Relaxed structures from a DFT study of these cases:
- an N dangling bond (backed by two Si) with added H near the interface of Si3N4 on Si(001)
- an N dangling bond (backed by two Si) near the interface of Si3N4 on Si(001)

They can include metastable forms and reference structures, such as a clean host or a free molecule. Learned potentials proposed many of the starting structures, and made any amorphous part.

A periodic cell (H17N72Si163, charge -1), relaxed in HSE06:
252
Lattice="11.5491 0 0 0 11.5491 0 0.5542 0.4135 28.1478" pbc="T T T"
N 6.879 3.532 0.039
Si 6.556 8.943 0.011
N 11.421 5.004 0.114
N 6.554 10.63 0.122
H 0.079 5.988 0.227
N 4.05 3.94 0.466
N 4.162 0.231 0.577
Si 9.715 0.449 0.783
Si 9.928 4.551 0.975
Si 9.709 8.473 0.956
Si 2.494 3.456 1.136
Si 5.65 3.8 1.21
Si 2.558 11.527 1.237
Si 2.824 7.723 1.348
Si 5.649 11.407 1.403
Si 5.219 7.835 1.547
Si 9.967 2.359 2.208
Si 2.131 5.656 2.343
Si 9.774 6.389 2.369
Si 5.889 5.808 2.507
Si 9.634 10.205 2.48
Si 5.995 1.912 2.571
Si 2.175 9.644 2.583
Si 2.276 1.809 2.708
Si 5.719 9.677 2.929
Si 8.04 2.158 3.721
Si 0.187 6.053 3.697
Si 0.202 2.148 3.783
Si 7.879 6.048 3.769
Si 0.103 9.881 3.764
Si 3.97 5.772 3.886
Si 7.829 9.847 3.951
Si 4.154 1.933 4.057
Si 3.847 9.737 4.225
Si 0.182 4.108 5.107
Si 7.931 4.076 5.114
Si 0.171 7.924 5.139
Si 0.166 0.223 5.19
Si 7.895 0.269 5.225
Si 7.855 7.885 5.239
Si 4.05 3.929 5.303
Si 3.953 7.699 5.316
Si 4.008 0.125 5.497
Si 9.828 4.058 6.516
Si 9.811 0.18 6.6
Si 2.062 4.031 6.561
Si 6.023 4.032 6.561
Si 2.023 7.847 6.612
Si 5.933 7.838 6.598
Si 9.812 7.859 6.551
Si 2.012 0.204 6.688
Si 6.016 0.187 6.687
Si 9.811 2.151 7.917
Si 9.813 5.949 7.936
Si 5.977 2.148 7.982
Si 2.037 2.155 7.986
Si 2.053 5.932 7.958
Si 5.968 5.932 7.96
Si 2.067 9.768 7.974
Si 5.972 9.755 7.974
Si 9.806 9.768 7.95
Si 4.007 2.156 9.295
Si 7.909 2.152 9.318
Si 7.887 5.949 9.313
Si 11.71 5.933 9.338
Si 4.007 5.957 9.284
Si 7.884 9.739 9.34
Si 4.018 9.774 9.306
Si 11.684 2.152 9.351
Si 11.716 9.745 9.352
Si 4.015 0.186 10.595
Si 7.889 0.184 10.603
Si 11.713 0.176 10.626
Si 3.996 4.072 10.681
Si 7.879 4.068 10.716
Si 11.714 4.063 10.744
Si 4.012 7.846 10.699
Si 7.871 7.819 10.742
Si 11.725 7.818 10.748
Si 5.947 0.223 11.922
Si 2.102 0.205 11.957
Si 5.912 4.087 12.044
Si 9.795 11.673 11.968
Si 2.109 4.081 12.098
Si 9.795 4.075 12.094
Si 2.117 7.831 12.123
Si 5.915 7.827 12.101
Si 9.794 7.785 12.111
Si 5.879 2.128 13.312
Si 9.804 2.061 13.267
Si 2.07 9.857 13.331
Si 5.974 9.87 13.276
Si 2.143 2.103 13.354
Si 9.792 9.761 13.357
Si 2.137 5.931 13.605
Si 5.88 5.913 13.564
Si 9.799 5.92 13.598
Si 7.851 2.024 14.527
Si 11.724 2.026 14.594
Si 4.045 10.021 14.572
Si 7.857 9.739 14.681
Si 11.705 9.782 14.715
Si 4.024 2.193 14.791
Si 7.809 5.845 14.927
Si 11.758 5.926 14.992
Si 4.024 5.921 15.117
Si 7.848 11.725 15.919
Si 4.116 8.22 15.973
Si 11.639 11.73 16.021
Si 4.014 0.279 16.126
Si 7.867 3.737 16.084
Si 11.714 3.789 16.101
Si 7.775 7.87 16.152
Si 11.835 7.984 16.248
Si 3.995 3.803 16.575
H 9.615 9.809 17.105
Si 9.68 0.671 17.284
Si 9.796 3.142 17.291
Si 9.743 8.324 17.316
Si 2.354 8.685 17.396
Si 6.032 11.705 17.39
Si 1.991 11.791 17.398
Si 5.903 8.531 17.465
Si 6.172 3.211 17.653
Si 1.809 3.309 17.734
N 6.088 10.133 18.168
N 2.109 10.249 18.246
N 1.64 1.647 18.469
N 6.278 1.551 18.458
N 2.766 7.431 18.536
N 5.639 7.377 18.732
H 6.376 6.686 18.825
N 9.807 3.989 18.87
N 6.649 4.331 18.942
N 1.336 4.524 18.935
H 11.589 7.197 18.88
H 6.815 10.096 18.89
N 4.014 5.095 19.428
Si 4.167 6.829 19.409
N 11.143 9.89 19.418
Si 9.943 11.16 19.405
Si 1.356 7.338 19.536
Si 9.832 8.727 19.629
Si 8.228 4.063 19.674
Si 11.334 4.235 19.761
Si 1.252 10.157 19.791
Si 0.803 1.37 20.048
N 10.693 0.908 20.14
N 8.774 10.087 20.138
Si 6.413 1.695 20.226
Si 5.366 4.298 20.19
Si 2.468 4.893 20.266
N 1.646 8.735 20.535
H 10.108 1.595 20.603
N 7.815 2.632 20.618
N 5.098 2.704 20.701
N 0.537 2.93 20.664
N 1.744 6.335 20.811
N 1.625 11.541 20.782
H 4.006 10.285 20.88
N 9.306 7.764 20.982
H 6.156 8.693 21.024
N 8.4 5.054 21.079
N 4.151 7.168 21.177
N 10.955 5.06 21.261
N 5.988 0.568 21.502
Si 2.577 7.728 21.53
H 6.53 5.783 21.596
Si 8.374 9.229 21.626
N 5.781 5.106 21.655
Si 9.606 6.154 21.682
N 6.641 9.242 21.729
N 3.097 4.378 21.809
N 3.993 10.408 21.892
Si 11.262 3.483 22.046
Si 8.314 3.595 21.993
Si 4.879 1.789 22.16
Si 4.285 5.702 22.207
Si 2.639 11.471 22.247
N 9.793 2.765 22.345
Si 5.705 10.579 22.297
N 3.166 1.578 22.363
H 11.599 8.821 22.581
Si 2.505 3.109 22.835
N 11.316 7.967 23.05
N 2.419 8.077 23.116
N 0.829 3.073 23.226
N 8.973 9.525 23.248
N 9.299 6.418 23.413
N 8.025 3.804 23.697
N 5.445 2.022 23.815
Si 9.826 8.092 23.833
N 2.093 10.839 23.809
N 10.881 11.592 23.834
N 8.225 0.938 23.86
Si 9.135 2.378 23.877
N 4.229 5.941 23.913
Si 1.113 7.423 23.935
N 6.05 10.82 24.005
N 1.376 5.782 24.093
Si 9.333 11.117 24.165
H 4.417 7.922 24.275
Si 2.657 9.262 24.315
Si 6.605 0.873 24.444
N 3.095 3.522 24.371
H 0.619 5.257 24.518
Si 8.407 5.322 24.469
Si 2.839 5.192 24.745
N 4.29 8.831 24.706
Si 0.721 11.536 24.734
Si 11.984 2.727 24.84
N 7.05 6.284 24.886
Si 5.501 5.628 25.014
N 10.278 2.559 25.059
Si 4.472 2.779 25.065
N 1.41 8.418 25.325
Si 5.558 9.771 25.287
N 1.289 1.476 25.54
N 10.105 8.399 25.56
N 5.24 4.128 25.787
N 11.962 4.081 25.905
N 8.796 10.841 25.857
N 9.127 4.916 26.013
N 6.578 1.006 26.191
Si 10.317 3.751 26.239
N 11.965 10.692 26.161
N 3.929 1.72 26.315
N 6.982 8.83 26.285
Si 11.673 9.037 26.257
Si 8.829 9.241 26.342
Si 6.775 7.065 26.437
N 2.824 5.327 26.489
N 4.769 10.569 26.543
N 5.2 6.504 26.562
Si 2.305 1.703 26.927
Si 5.046 0.629 26.999
H 4.014 10.05 26.965
Si 8.008 11.927 27.022
Si 4.449 5.05 27.063
Si 1.429 4.56 27.16
H 10.243 3.265 27.622
Si 8.588 5.092 27.676
N 7.779 6.583 27.704
Si 12.014 11.064 27.817
N 9.022 1.322 27.917
N 2.076 3.174 27.943
N 11.603 9.24 28.034
N 2.04 11.89 28.015
H 7.774 2.979 28.128
H 8.386 7.321 28.051
H 2.993 8.322 28.069
N 8.838 8.993 28.057
